Relaxed surfaces of Hf4PdAg (P4/mmm)

Miller indices refer to the conventional cell with roughly a = 3.2 Å, c = 11.3 Å. A slab's termination, or an adsorbate's site, needn't be the most stable one. Unless it was free, the lattice is the bulk crystal's, which may come from another functional.

A (001) slab (2 Ag, 8 Hf and 2 Pd atoms), relaxed in r2SCAN:
12
Lattice="3.2283 0 0 0 6.4566 0 0 0 26.4359" pbc="T T F"
Ag 1.614 4.842 7.599
Hf 0 3.231 9.481
Hf 0 6.454 9.481
Hf 1.614 1.614 11.47
Hf 1.614 4.842 11.484
Pd 0 0 13.218
Pd 0 3.228 13.218
Hf 1.614 1.614 14.952
Hf 1.614 4.842 14.966
Hf 0 0.003 16.955
Hf 0 3.225 16.955
Ag 1.614 1.614 18.837

A (001) slab (1 Ag, 4 Hf and 1 Pd atoms), relaxed in r2SCAN with the first 2 atoms held:
6
Lattice="3.2283 0 0 0 3.2283 0 0 0 24.4911" pbc="T T F"
Hf 1.614 1.614 11.468
Pd 0 0 13.218
Ag 1.614 1.614 7.547
Hf 0 0 9.438
Hf 1.614 1.614 14.986
Hf 0 0 16.944

A (103) slab (5 Ag, 20 Hf and 5 Pd atoms), relaxed in r2SCAN:
30
Lattice="3.2283 0 0 0 14.9859 0 0 0 25.0555" pbc="T T F"
Hf 1.614 0.255 7.513
Hf 0 2.826 7.611
Ag 1.614 5.392 7.696
Hf 0 7.945 7.691
Hf 1.614 10.542 7.668
Pd 0 12.93 7.814
Pd 0 10.705 9.887
Hf 0 0.761 10.019
Ag 1.614 3.285 10.043
Hf 1.614 13.162 10.004
Hf 0 5.829 10.097
Hf 1.614 8.42 10.187
Hf 1.614 11.128 12.425
Ag 1.614 1.234 12.528
Hf 0 3.729 12.514
Pd 0 8.727 12.528
Hf 0 13.724 12.541
Hf 1.614 6.325 12.63
Hf 1.614 9.034 14.869
Hf 0 1.707 15.036
Hf 0 11.625 14.959
Ag 1.614 14.168 15.012
Hf 1.614 4.291 15.052
Pd 0 6.748 15.168
Pd 0 4.524 17.241
Hf 1.614 6.911 17.387
Hf 0 9.509 17.365
Ag 1.614 12.061 17.36
Hf 0 14.627 17.445
Hf 1.614 2.212 17.543
